Relaxed structures: MoSe2 on Mo0.25W0.75S2

In the stack, the two sheets are strained by up to about 3% to share a cell.

The stack (Mo32S56Se50W21), relaxed in r2SCAN+rVV10:
159
Lattice="16.6685 0 0 8.3342 14.4353 0 0 0 23.9263" pbc="T T F"
S 3.572 0.688 6.994
S 11.907 0.687 6.991
S 8.928 1.718 6.991
S 17.264 1.72 6.99
S 5.953 2.748 6.991
S 14.287 2.749 6.993
S 2.975 3.78 6.991
S 11.312 3.782 6.991
S 8.334 4.812 6.993
S 16.67 4.81 6.99
S 5.358 5.845 6.991
S 13.69 5.843 6.992
S 10.717 6.873 6.991
S 19.05 6.874 6.994
S 7.737 7.905 6.991
S 16.073 7.907 6.991
S 13.097 8.935 6.994
S 21.432 8.934 6.992
S 10.12 9.968 6.991
S 18.452 9.966 6.991
S 7.144 10.998 6.994
S 15.479 10.997 6.99
S 12.499 12.029 6.991
S 20.836 12.031 6.991
S 9.525 13.059 6.991
S 17.858 13.061 6.994
S 14.884 14.094 6.991
S 23.215 14.092 6.991
Mo 0 -0.001 8.56
W 8.331 0.005 8.563
W 5.364 1.032 8.563
W 13.689 1.026 8.561
W 2.378 2.066 8.562
Mo 10.715 2.062 8.562
W 7.736 3.087 8.561
W 16.08 3.095 8.56
Mo 4.762 4.125 8.562
W 13.093 4.129 8.562
W 18.453 5.15 8.562
W 10.127 5.156 8.561
W 7.14 6.192 8.56
Mo 15.477 6.186 8.562
W 4.173 7.22 8.562
W 12.499 7.211 8.563
Mo 9.526 8.249 8.561
W 17.854 8.252 8.561
W 6.546 9.274 8.562
W 14.888 9.281 8.561
W 11.902 10.316 8.562
Mo 20.24 10.31 8.562
W 8.935 11.343 8.562
W 17.263 11.336 8.56
Mo 14.287 12.374 8.561
W 22.617 12.377 8.562
W 11.309 13.398 8.562
W 19.651 13.406 8.562
S 3.572 0.685 10.132
S 11.907 0.689 10.134
S 8.926 1.717 10.134
S 17.265 1.717 10.127
S 5.951 2.75 10.133
S 14.289 2.752 10.128
S 2.975 3.78 10.134
S 11.31 3.779 10.134
S 8.332 4.811 10.122
S 16.672 4.811 10.133
S 5.358 5.849 10.13
S 13.69 5.844 10.136
S 10.718 6.87 10.132
S 19.049 6.873 10.132
S 7.742 7.906 10.129
S 16.071 7.907 10.13
S 13.094 8.938 10.13
S 21.432 8.934 10.135
S 10.121 9.969 10.135
S 18.451 9.963 10.13
S 7.143 10.998 10.132
S 15.48 10.998 10.125
S 12.5 12.03 10.133
S 20.835 12.031 10.134
S 9.523 13.058 10.131
S 17.862 13.06 10.129
S 14.886 14.094 10.134
S 23.214 14.094 10.128
Se 3.644 2.096 13.614
Se 6.979 2.093 13.614
Se 10.313 2.095 13.613
Se 13.642 2.092 13.616
Se 16.976 2.097 13.62
Se 5.31 4.978 13.617
Se 8.647 4.983 13.621
Se 11.979 4.984 13.613
Se 15.309 4.982 13.614
Se 18.644 4.982 13.612
Se 6.973 7.869 13.617
Se 10.31 7.871 13.615
Se 13.646 7.866 13.614
Se 16.982 7.869 13.616
Se 20.313 7.869 13.613
Se 8.644 10.757 13.613
Se 11.977 10.754 13.613
Se 15.31 10.754 13.621
Se 18.647 10.759 13.617
Se 21.979 10.756 13.613
Se 10.314 13.645 13.616
Se 13.643 13.643 13.614
Se 16.975 13.645 13.615
Se 20.312 13.642 13.613
Se 23.648 13.64 13.619
Mo 0.311 0.17 15.268
Mo 3.644 0.171 15.268
Mo 6.977 0.17 15.267
Mo 10.311 0.17 15.266
Mo 13.644 0.169 15.267
Mo 1.977 3.058 15.267
Mo 5.311 3.056 15.267
Mo 8.645 3.056 15.267
Mo 11.978 3.057 15.267
Mo 15.311 3.057 15.268
Mo 3.643 5.944 15.266
Mo 6.977 5.944 15.268
Mo 10.312 5.945 15.268
Mo 13.645 5.944 15.268
Mo 16.979 5.944 15.267
Mo 5.31 8.831 15.268
Mo 8.644 8.832 15.267
Mo 11.978 8.831 15.267
Mo 15.312 8.83 15.268
Mo 18.646 8.831 15.267
Mo 6.978 11.717 15.268
Mo 10.311 11.718 15.266
Mo 13.644 11.718 15.267
Mo 16.978 11.719 15.268
Mo 20.313 11.719 15.267
Se 3.644 2.095 16.918
Se 6.978 2.095 16.918
Se 10.311 2.095 16.918
Se 13.645 2.095 16.918
Se 16.979 2.095 16.919
Se 5.311 4.982 16.918
Se 8.645 4.982 16.919
Se 11.978 4.982 16.918
Se 15.312 4.982 16.918
Se 18.646 4.982 16.918
Se 6.978 7.869 16.918
Se 10.311 7.869 16.918
Se 13.645 7.869 16.918
Se 16.979 7.869 16.918
Se 20.312 7.869 16.918
Se 8.645 10.756 16.918
Se 11.978 10.756 16.918
Se 15.312 10.756 16.919
Se 18.646 10.756 16.918
Se 21.979 10.756 16.918
Se 10.311 13.643 16.918
Se 13.645 13.643 16.918
Se 16.979 13.643 16.918
Se 20.313 13.643 16.918
Se 23.646 13.643 16.918
